Relaxed structures from a DFT study of these cases:
- the etch step (*Si)2(*SiH)GeH + H2O2(g) → (*Si)2GeH(OH) + *SiH(OH) (H2O2 breaking the Ge-Si dimer bond; Ge in place of the reacting Si atom) on Si(100)-(2×1), with one H on each dimer atom
- the etch step H2O2(g) → H2O (near the surface, with no covalent bond to it) + O (on the site's own Ge and its neighbour Si), with the surface's Ge-Si (the named bond) parted (the first reaction of H2O2 near the Ge-Si dimer bond of (*Si)2(*SiH)GeH; Ge in place of the reacting Si atom) on Si(100)-(2×1), with one H on each dimer atom

They can include metastable forms and reference structures, such as a clean host or a free molecule. Learned potentials proposed many of the starting structures, and made any amorphous part.

A slab (GeH26O2Si55), relaxed in r2SCAN+rVV10 with the first 32 atoms held:
84
Lattice="10.8715 0 0 0 10.8715 0 0 0 25" pbc="T T F"
H 0.806 0.806 6.005
H 6.239 0.804 6
H 1.912 1.912 6.005
H 7.35 1.914 6
H 3.524 3.524 6.005
H 8.957 3.522 6
H 4.63 4.63 6.005
H 10.068 4.632 6
H 0.804 6.239 6
H 6.242 6.242 6.005
H 7.348 7.348 6.005
H 1.914 7.35 6
H 3.522 8.957 6
H 8.959 8.959 6.005
H 4.632 10.068 6
H 10.066 10.066 6.005
Si 0 0 6.928
Si 5.436 0 6.928
Si 2.718 2.718 6.928
Si 8.154 2.718 6.928
Si 0 5.436 6.928
Si 5.436 5.436 6.928
Si 2.718 8.154 6.928
Si 8.154 8.154 6.928
Si 4.077 1.359 8.287
Si 9.513 1.359 8.287
Si 1.359 4.077 8.287
Si 6.795 4.077 8.287
Si 4.077 6.795 8.287
Si 9.513 6.795 8.287
Si 1.359 9.513 8.287
Si 6.795 9.513 8.287
Si 8.128 0.024 9.643
Si 5.456 2.696 9.645
Si 10.851 2.74 9.644
Si 8.178 5.412 9.642
Si 2.695 5.457 9.644
Si 0.024 8.129 9.643
Si 5.413 8.177 9.643
Si 2.741 10.849 9.642
Si 1.362 1.359 10.92
Si 4.074 4.076 10.923
Si 6.796 6.794 10.915
Si 9.511 9.511 10.912
Si 6.791 1.36 11.085
Si 9.514 4.076 11.081
Si 1.36 6.792 11.085
Si 4.078 9.516 11.082
Si 2.72 2.714 12.246
Si 5.438 5.438 12.231
Si 8.154 8.154 12.23
Si 10.869 10.87 12.226
Si 5.432 0.002 12.489
Si 8.153 2.72 12.48
Si 10.869 5.434 12.487
Si 2.717 8.158 12.479
Si 9.582 1.276 13.716
Si 4.001 1.433 13.746
Si 1.416 3.985 13.73
Si 6.718 4.153 13.723
Si 4.17 6.741 13.713
Si 9.434 6.872 13.725
Si 6.875 9.439 13.722
Si 1.279 9.59 13.717
Si 0.495 2.192 14.941
Si 7.646 5.943 14.943
Si 5.951 7.655 14.944
Si 10.365 8.661 14.94
Si 8.662 10.363 14.941
Si 2.206 0.494 14.952
Si 4.965 3.2 14.969
Ge 3.235 4.93 14.965
H 2.56 0.085 16.342
H 0.088 2.568 16.331
H 8.024 5.565 16.337
H 5.565 8.029 16.336
H 10.747 8.285 16.334
H 8.285 10.746 16.334
H 5.375 2.841 16.354
H 2.834 5.379 16.389
O 2.821 2.569 17.451
H 1.904 2.45 17.733
H 3.3 4.345 17.857
O 3.282 3.549 18.414

A slab (GeH26O2Si55), relaxed in r2SCAN+rVV10 with the first 32 atoms held:
84
Lattice="10.8715 0 0 0 10.8715 0 0 0 25" pbc="T T F"
H 0.806 0.806 6.005
H 6.239 0.804 6
H 1.912 1.912 6.005
H 7.35 1.914 6
H 3.524 3.524 6.005
H 8.957 3.522 6
H 4.63 4.63 6.005
H 10.068 4.632 6
H 0.804 6.239 6
H 6.242 6.242 6.005
H 7.348 7.348 6.005
H 1.914 7.35 6
H 3.522 8.957 6
H 8.959 8.959 6.005
H 4.632 10.068 6
H 10.066 10.066 6.005
Si 0 0 6.928
Si 5.436 0 6.928
Si 2.718 2.718 6.928
Si 8.154 2.718 6.928
Si 0 5.436 6.928
Si 5.436 5.436 6.928
Si 2.718 8.154 6.928
Si 8.154 8.154 6.928
Si 4.077 1.359 8.287
Si 9.513 1.359 8.287
Si 1.359 4.077 8.287
Si 6.795 4.077 8.287
Si 4.077 6.795 8.287
Si 9.513 6.795 8.287
Si 1.359 9.513 8.287
Si 6.795 9.513 8.287
Si 8.129 0.026 9.642
Si 5.457 2.697 9.645
Si 10.848 2.741 9.644
Si 8.176 5.412 9.643
Si 2.696 5.459 9.644
Si 0.025 8.13 9.643
Si 5.413 8.174 9.644
Si 2.741 10.847 9.642
Si 1.361 1.358 10.916
Si 4.076 4.079 10.923
Si 6.793 6.791 10.92
Si 9.514 9.515 10.912
Si 6.793 1.362 11.084
Si 9.51 4.076 11.082
Si 1.361 6.794 11.085
Si 4.077 9.512 11.082
Si 0 0 12.23
Si 2.716 2.718 12.234
Si 5.437 5.433 12.245
Si 8.155 8.156 12.225
Si 5.431 0.004 12.481
Si 8.15 2.721 12.488
Si 10.87 5.434 12.479
Si 2.72 8.155 12.487
Si 9.587 1.28 13.721
Si 4.002 1.44 13.727
Si 1.42 3.991 13.718
Si 6.717 4.15 13.744
Si 4.16 6.727 13.73
Si 9.438 6.875 13.714
Si 6.878 9.446 13.715
Si 1.283 9.592 13.723
Si 2.21 0.51 14.941
Si 0.5 2.207 14.941
Si 7.66 5.945 14.945
Si 5.96 7.654 14.926
Si 10.365 8.66 14.938
Si 8.664 10.364 14.94
Si 4.946 3.201 14.973
Ge 3.215 4.926 14.996
H 2.585 0.129 16.336
H 0.122 2.586 16.335
H 8.067 5.595 16.336
H 5.586 8.052 16.324
H 10.74 8.279 16.333
H 8.281 10.739 16.334
H 5.325 2.777 16.35
H 2.787 5.326 16.411
O 5.567 5.411 17.482
H 5.422 6.366 17.549
O 4.579 4.918 18.426
H 5.164 4.534 19.093

A slab (GeH26O2Si55), relaxed in r2SCAN+rVV10 with the first 32 atoms held:
84
Lattice="10.8715 0 0 0 10.8715 0 0 0 25" pbc="T T F"
H 0.806 0.806 6.005
H 6.239 0.804 6
H 1.912 1.912 6.005
H 7.35 1.914 6
H 3.524 3.524 6.005
H 8.957 3.522 6
H 4.63 4.63 6.005
H 10.068 4.632 6
H 0.804 6.239 6
H 6.242 6.242 6.005
H 7.348 7.348 6.005
H 1.914 7.35 6
H 3.522 8.957 6
H 8.959 8.959 6.005
H 4.632 10.068 6
H 10.066 10.066 6.005
Si 0 0 6.928
Si 5.436 0 6.928
Si 2.718 2.718 6.928
Si 8.154 2.718 6.928
Si 0 5.436 6.928
Si 5.436 5.436 6.928
Si 2.718 8.154 6.928
Si 8.154 8.154 6.928
Si 4.077 1.359 8.287
Si 9.513 1.359 8.287
Si 1.359 4.077 8.287
Si 6.795 4.077 8.287
Si 4.077 6.795 8.287
Si 9.513 6.795 8.287
Si 1.359 9.513 8.287
Si 6.795 9.513 8.287
Si 8.128 0.024 9.643
Si 5.456 2.696 9.645
Si 10.852 2.74 9.644
Si 8.178 5.412 9.642
Si 2.695 5.457 9.644
Si 0.024 8.128 9.643
Si 5.413 8.177 9.643
Si 2.742 10.849 9.643
Si 1.363 1.36 10.921
Si 4.074 4.076 10.924
Si 6.796 6.794 10.914
Si 9.511 9.511 10.911
Si 6.791 1.36 11.085
Si 9.514 4.076 11.081
Si 1.361 6.791 11.085
Si 4.078 9.516 11.082
Si 2.721 2.714 12.248
Si 5.437 5.439 12.231
Si 8.155 8.154 12.229
Si 10.869 10.87 12.224
Si 5.433 0.003 12.49
Si 8.153 2.721 12.48
Si 10.87 5.433 12.487
Si 2.718 8.157 12.478
Si 9.582 1.276 13.714
Si 4.003 1.433 13.749
Si 1.418 3.985 13.732
Si 6.719 4.154 13.721
Si 4.17 6.742 13.715
Si 9.435 6.872 13.724
Si 6.877 9.44 13.721
Si 1.279 9.589 13.714
Si 0.495 2.191 14.941
Si 7.647 5.943 14.942
Si 5.953 7.656 14.943
Si 10.367 8.661 14.938
Si 8.663 10.363 14.941
Si 2.205 0.492 14.95
Si 4.967 3.201 14.968
Ge 3.237 4.931 14.968
H 2.557 0.075 16.338
H 0.088 2.565 16.331
H 8.026 5.564 16.336
H 5.569 8.036 16.335
H 10.75 8.285 16.331
H 8.288 10.747 16.335
H 5.382 2.843 16.352
H 2.836 5.375 16.394
O 2.829 2.543 17.422
H 1.924 2.412 17.74
H 3.337 4.299 17.873
O 3.332 3.485 18.403

A slab (GeH26O2Si55), relaxed in r2SCAN+rVV10 with the first 32 atoms held:
84
Lattice="10.8715 0 0 0 10.8715 0 0 0 25" pbc="T T F"
H 0.806 0.806 6.005
H 6.239 0.804 6
H 1.912 1.912 6.005
H 7.35 1.914 6
H 3.524 3.524 6.005
H 8.957 3.522 6
H 4.63 4.63 6.005
H 10.068 4.632 6
H 0.804 6.239 6
H 6.242 6.242 6.005
H 7.348 7.348 6.005
H 1.914 7.35 6
H 3.522 8.957 6
H 8.959 8.959 6.005
H 4.632 10.068 6
H 10.066 10.066 6.005
Si 0 0 6.928
Si 5.436 0 6.928
Si 2.718 2.718 6.928
Si 8.154 2.718 6.928
Si 0 5.436 6.928
Si 5.436 5.436 6.928
Si 2.718 8.154 6.928
Si 8.154 8.154 6.928
Si 4.077 1.359 8.287
Si 9.513 1.359 8.287
Si 1.359 4.077 8.287
Si 6.795 4.077 8.287
Si 4.077 6.795 8.287
Si 9.513 6.795 8.287
Si 1.359 9.513 8.287
Si 6.795 9.513 8.287
Si 8.129 0.026 9.643
Si 5.457 2.698 9.645
Si 10.848 2.741 9.643
Si 8.176 5.412 9.642
Si 2.696 5.459 9.644
Si 0.025 8.13 9.643
Si 5.413 8.174 9.644
Si 2.741 10.847 9.642
Si 1.359 1.357 10.915
Si 4.077 4.08 10.924
Si 6.794 6.791 10.92
Si 9.514 9.514 10.912
Si 6.794 1.363 11.085
Si 9.51 4.076 11.082
Si 1.362 6.794 11.085
Si 4.077 9.511 11.081
Si -0.001 -0.001 12.23
Si 2.715 2.716 12.231
Si 5.439 5.435 12.247
Si 8.157 8.154 12.225
Si 5.433 0.001 12.479
Si 8.151 2.722 12.489
Si 10.867 5.437 12.48
Si 2.719 8.156 12.487
Si 9.584 1.278 13.722
Si 3.998 1.433 13.722
Si 1.411 3.982 13.713
Si 6.723 4.156 13.746
Si 4.165 6.735 13.732
Si 9.433 6.872 13.719
Si 6.877 9.442 13.713
Si 1.28 9.59 13.725
Si 2.209 0.507 14.943
Si 0.497 2.202 14.944
Si 5.963 7.655 14.935
Si 10.363 8.658 14.94
Si 8.661 10.362 14.94
Si 4.952 3.191 14.96
Ge 3.217 4.919 14.971
Si 7.661 5.946 14.961
H 2.588 0.129 16.337
H 0.122 2.587 16.337
H 5.315 2.782 16.346
H 8.07 5.592 16.349
H 5.58 8.091 16.318
H 10.739 8.279 16.334
H 8.276 10.737 16.333
H 2.789 5.306 16.401
O 5.511 5.386 17.43
H 4.583 5.355 17.706
H 6.136 7.114 17.838
O 6.057 6.321 18.393

A slab (GeH26O2Si55), relaxed in r2SCAN+rVV10 with the first 32 atoms held:
84
Lattice="10.8715 0 0 0 10.8715 0 0 0 25" pbc="T T F"
H 0.806 0.806 6.005
H 6.239 0.804 6
H 1.912 1.912 6.005
H 7.35 1.914 6
H 3.524 3.524 6.005
H 8.957 3.522 6
H 4.63 4.63 6.005
H 10.068 4.632 6
H 0.804 6.239 6
H 6.242 6.242 6.005
H 7.348 7.348 6.005
H 1.914 7.35 6
H 3.522 8.957 6
H 8.959 8.959 6.005
H 4.632 10.068 6
H 10.066 10.066 6.005
Si 0 0 6.928
Si 5.436 0 6.928
Si 2.718 2.718 6.928
Si 8.154 2.718 6.928
Si 0 5.436 6.928
Si 5.436 5.436 6.928
Si 2.718 8.154 6.928
Si 8.154 8.154 6.928
Si 4.077 1.359 8.287
Si 9.513 1.359 8.287
Si 1.359 4.077 8.287
Si 6.795 4.077 8.287
Si 4.077 6.795 8.287
Si 9.513 6.795 8.287
Si 1.359 9.513 8.287
Si 6.795 9.513 8.287
Si 8.13 0.025 9.643
Si 5.457 2.697 9.645
Si 10.848 2.741 9.643
Si 8.176 5.412 9.642
Si 2.696 5.459 9.645
Si 0.025 8.13 9.643
Si 5.413 8.174 9.643
Si 2.742 10.847 9.641
Si 1.358 1.357 10.914
Si 4.078 4.081 10.924
Si 6.795 6.792 10.919
Si 9.513 9.512 10.914
Si 6.794 1.363 11.085
Si 9.51 4.076 11.082
Si 1.361 6.794 11.086
Si 4.077 9.511 11.081
Si -0.001 -0.001 12.23
Si 2.715 2.716 12.23
Si 5.44 5.437 12.245
Si 8.154 8.155 12.229
Si 8.151 2.723 12.488
Si 10.864 5.439 12.481
Si 2.72 8.155 12.487
Si 5.435 10.869 12.479
Si 9.583 1.277 13.721
Si 3.998 1.431 13.718
Si 1.409 3.982 13.712
Si 6.726 4.159 13.745
Si 4.175 6.742 13.731
Si 9.428 6.87 13.723
Si 6.871 9.435 13.719
Si 1.28 9.589 13.723
Si 2.209 0.506 14.941
Si 0.497 2.2 14.942
Si 10.361 8.659 14.938
Si 8.657 10.361 14.938
Si 4.953 3.189 14.952
Ge 3.221 4.921 14.958
Si 7.651 5.952 14.968
Si 5.956 7.662 14.964
H 2.588 0.13 16.336
H 0.123 2.586 16.336
H 5.312 2.78 16.34
H 8.076 5.579 16.346
H 5.567 8.082 16.339
H 10.739 8.283 16.333
H 8.28 10.74 16.333
H 2.803 5.305 16.397
O 5.467 5.373 17.443
H 4.518 5.543 17.543
O 6.016 6.318 18.401
H 6.402 5.702 19.038

A slab (GeH26O2Si55), relaxed in r2SCAN+rVV10 with the first 32 atoms held:
84
Lattice="10.8715 0 0 0 10.8715 0 0 0 25" pbc="T T F"
H 0.806 0.806 6.005
H 6.239 0.804 6
H 1.912 1.912 6.005
H 7.35 1.914 6
H 3.524 3.524 6.005
H 8.957 3.522 6
H 4.63 4.63 6.005
H 10.068 4.632 6
H 0.804 6.239 6
H 6.242 6.242 6.005
H 7.348 7.348 6.005
H 1.914 7.35 6
H 3.522 8.957 6
H 8.959 8.959 6.005
H 4.632 10.068 6
H 10.066 10.066 6.005
Si 0 0 6.928
Si 5.436 0 6.928
Si 2.718 2.718 6.928
Si 8.154 2.718 6.928
Si 0 5.436 6.928
Si 5.436 5.436 6.928
Si 2.718 8.154 6.928
Si 8.154 8.154 6.928
Si 4.077 1.359 8.287
Si 9.513 1.359 8.287
Si 1.359 4.077 8.287
Si 6.795 4.077 8.287
Si 4.077 6.795 8.287
Si 9.513 6.795 8.287
Si 1.359 9.513 8.287
Si 6.795 9.513 8.287
Si 8.128 0.024 9.643
Si 5.456 2.696 9.645
Si 10.851 2.74 9.644
Si 8.178 5.412 9.642
Si 2.695 5.457 9.644
Si 0.024 8.128 9.643
Si 5.413 8.177 9.643
Si 2.742 10.85 9.643
Si 1.363 1.36 10.92
Si 4.074 4.077 10.924
Si 6.796 6.794 10.915
Si 9.511 9.511 10.912
Si 6.791 1.36 11.085
Si 9.514 4.076 11.081
Si 1.36 6.791 11.085
Si 4.078 9.516 11.082
Si 2.72 2.715 12.248
Si 5.438 5.438 12.231
Si 8.154 8.154 12.23
Si 10.869 10.87 12.225
Si 5.433 0.003 12.49
Si 8.153 2.721 12.48
Si 10.869 5.434 12.487
Si 2.717 8.158 12.479
Si 9.581 1.276 13.714
Si 4.001 1.433 13.747
Si 1.417 3.986 13.732
Si 6.719 4.154 13.723
Si 4.17 6.742 13.713
Si 9.434 6.872 13.724
Si 6.875 9.44 13.722
Si 1.279 9.59 13.715
Si 0.496 2.191 14.94
Si 7.646 5.944 14.943
Si 5.951 7.656 14.943
Si 10.366 8.661 14.939
Si 8.662 10.363 14.941
Si 2.206 0.493 14.952
Si 4.965 3.201 14.968
Ge 3.237 4.932 14.968
H 2.561 0.078 16.339
H 0.087 2.566 16.33
H 8.024 5.565 16.337
H 5.566 8.035 16.335
H 10.748 8.286 16.333
H 8.286 10.746 16.334
H 5.378 2.839 16.352
H 2.839 5.379 16.394
O 2.797 2.587 17.431
H 1.873 2.524 17.712
H 3.37 4.326 17.869
O 3.32 3.52 18.409

A slab (GeH26O2Si55), relaxed in r2SCAN+rVV10 with the first 32 atoms held:
84
Lattice="10.8715 0 0 0 10.8715 0 0 0 25" pbc="T T F"
H 0.806 0.806 6.005
H 6.239 0.804 6
H 1.912 1.912 6.005
H 7.35 1.914 6
H 3.524 3.524 6.005
H 8.957 3.522 6
H 4.63 4.63 6.005
H 10.068 4.632 6
H 0.804 6.239 6
H 6.242 6.242 6.005
H 7.348 7.348 6.005
H 1.914 7.35 6
H 3.522 8.957 6
H 8.959 8.959 6.005
H 4.632 10.068 6
H 10.066 10.066 6.005
Si 0 0 6.928
Si 5.436 0 6.928
Si 2.718 2.718 6.928
Si 8.154 2.718 6.928
Si 0 5.436 6.928
Si 5.436 5.436 6.928
Si 2.718 8.154 6.928
Si 8.154 8.154 6.928
Si 4.077 1.359 8.287
Si 9.513 1.359 8.287
Si 1.359 4.077 8.287
Si 6.795 4.077 8.287
Si 4.077 6.795 8.287
Si 9.513 6.795 8.287
Si 1.359 9.513 8.287
Si 6.795 9.513 8.287
Si 8.13 0.023 9.643
Si 5.461 2.693 9.647
Si 10.868 2.733 9.643
Si 8.157 5.42 9.641
Si 2.693 5.46 9.645
Si 0.023 8.131 9.643
Si 5.42 8.157 9.643
Si 2.733 10.869 9.641
Si 4.075 4.078 10.919
Si 9.513 9.513 10.916
Si 1.387 1.386 10.963
Si 9.506 4.072 11.036
Si 6.769 6.767 10.962
Si 4.081 9.519 11.035
Si 6.797 1.356 11.087
Si 1.358 6.796 11.084
Si 0.004 0.005 12.232
Si 8.149 8.149 12.231
Si 2.767 2.752 12.304
Si 5.402 5.387 12.302
Si 10.832 5.427 12.445
Si 2.727 8.194 12.444
Si 8.179 2.73 12.456
Si 5.423 10.847 12.456
Si 9.588 1.282 13.716
Si 4.039 1.403 13.75
Si 1.357 3.992 13.717
Si 6.748 4.113 13.749
Si 4.158 6.792 13.713
Si 9.43 6.867 13.718
Si 6.872 9.439 13.716
Si 1.287 9.595 13.718
Si 10.362 8.663 14.924
Si 8.664 10.362 14.93
Si 2.218 0.5 14.954
Si 0.495 2.19 14.965
Ge 2.527 5.617 15.009
Si 7.654 5.934 14.951
Si 5.963 7.656 14.955
Si 5.607 2.545 15.103
H 6.642 1.514 15.404
H 1.517 6.656 15.536
H 8.04 5.584 16.35
H 5.579 8.034 16.348
H 10.724 8.302 16.327
H 8.306 10.719 16.333
H 2.572 0.109 16.35
H 0.11 2.572 16.354
O 5.078 3.069 16.549
O 3.167 4.865 16.545
H 4.357 3.741 16.573
H 3.27 5.524 17.238

A slab (GeH26O2Si55), relaxed in r2SCAN+rVV10 with the first 32 atoms held:
84
Lattice="10.8715 0 0 0 10.8715 0 0 0 25" pbc="T T F"
H 0.806 0.806 6.005
H 6.239 0.804 6
H 1.912 1.912 6.005
H 7.35 1.914 6
H 3.524 3.524 6.005
H 8.957 3.522 6
H 4.63 4.63 6.005
H 10.068 4.632 6
H 0.804 6.239 6
H 6.242 6.242 6.005
H 7.348 7.348 6.005
H 1.914 7.35 6
H 3.522 8.957 6
H 8.959 8.959 6.005
H 4.632 10.068 6
H 10.066 10.066 6.005
Si 0 0 6.928
Si 5.436 0 6.928
Si 2.718 2.718 6.928
Si 8.154 2.718 6.928
Si 0 5.436 6.928
Si 5.436 5.436 6.928
Si 2.718 8.154 6.928
Si 8.154 8.154 6.928
Si 4.077 1.359 8.287
Si 9.513 1.359 8.287
Si 1.359 4.077 8.287
Si 6.795 4.077 8.287
Si 4.077 6.795 8.287
Si 9.513 6.795 8.287
Si 1.359 9.513 8.287
Si 6.795 9.513 8.287
Si 8.132 0.021 9.642
Si 5.46 2.693 9.647
Si 10.869 2.733 9.642
Si 8.156 5.421 9.641
Si 2.692 5.461 9.646
Si 0.025 8.129 9.643
Si 5.42 8.159 9.643
Si 2.733 10.868 9.642
Si 4.075 4.078 10.919
Si 9.514 9.511 10.916
Si 1.387 1.386 10.963
Si 9.512 4.078 11.032
Si 6.767 6.768 10.962
Si 4.075 9.514 11.037
Si 6.797 1.356 11.083
Si 1.359 6.796 11.089
Si 0.007 0.002 12.231
Si 8.15 8.147 12.232
Si 2.756 2.764 12.305
Si 5.39 5.399 12.301
Si 8.189 2.726 12.445
Si 10.838 5.421 12.449
Si 2.732 8.185 12.454
Si 5.427 10.841 12.452
Si 9.592 1.281 13.715
Si 4.019 1.389 13.734
Si 1.371 4.01 13.735
Si 6.764 4.128 13.722
Si 4.141 6.775 13.739
Si 9.436 6.867 13.718
Si 6.871 9.433 13.717
Si 1.287 9.591 13.719
Si 7.652 5.944 14.948
Si 10.362 8.663 14.929
Si 8.664 10.361 14.924
Si 2.206 0.499 14.961
Si 0.493 2.2 14.959
Si 5.62 2.53 15.015
Si 5.952 7.657 14.957
Ge 2.524 5.621 15.09
H 6.661 1.52 15.378
H 1.48 6.68 15.481
H 8.032 5.569 16.344
H 10.717 8.306 16.333
H 8.303 10.724 16.326
H 2.575 0.112 16.354
H 0.106 2.568 16.352
O 4.969 3.089 16.449
H 5.592 8.038 16.354
H 3.692 4.313 16.603
O 3.066 5.052 16.682
H 5.6 3.314 17.139
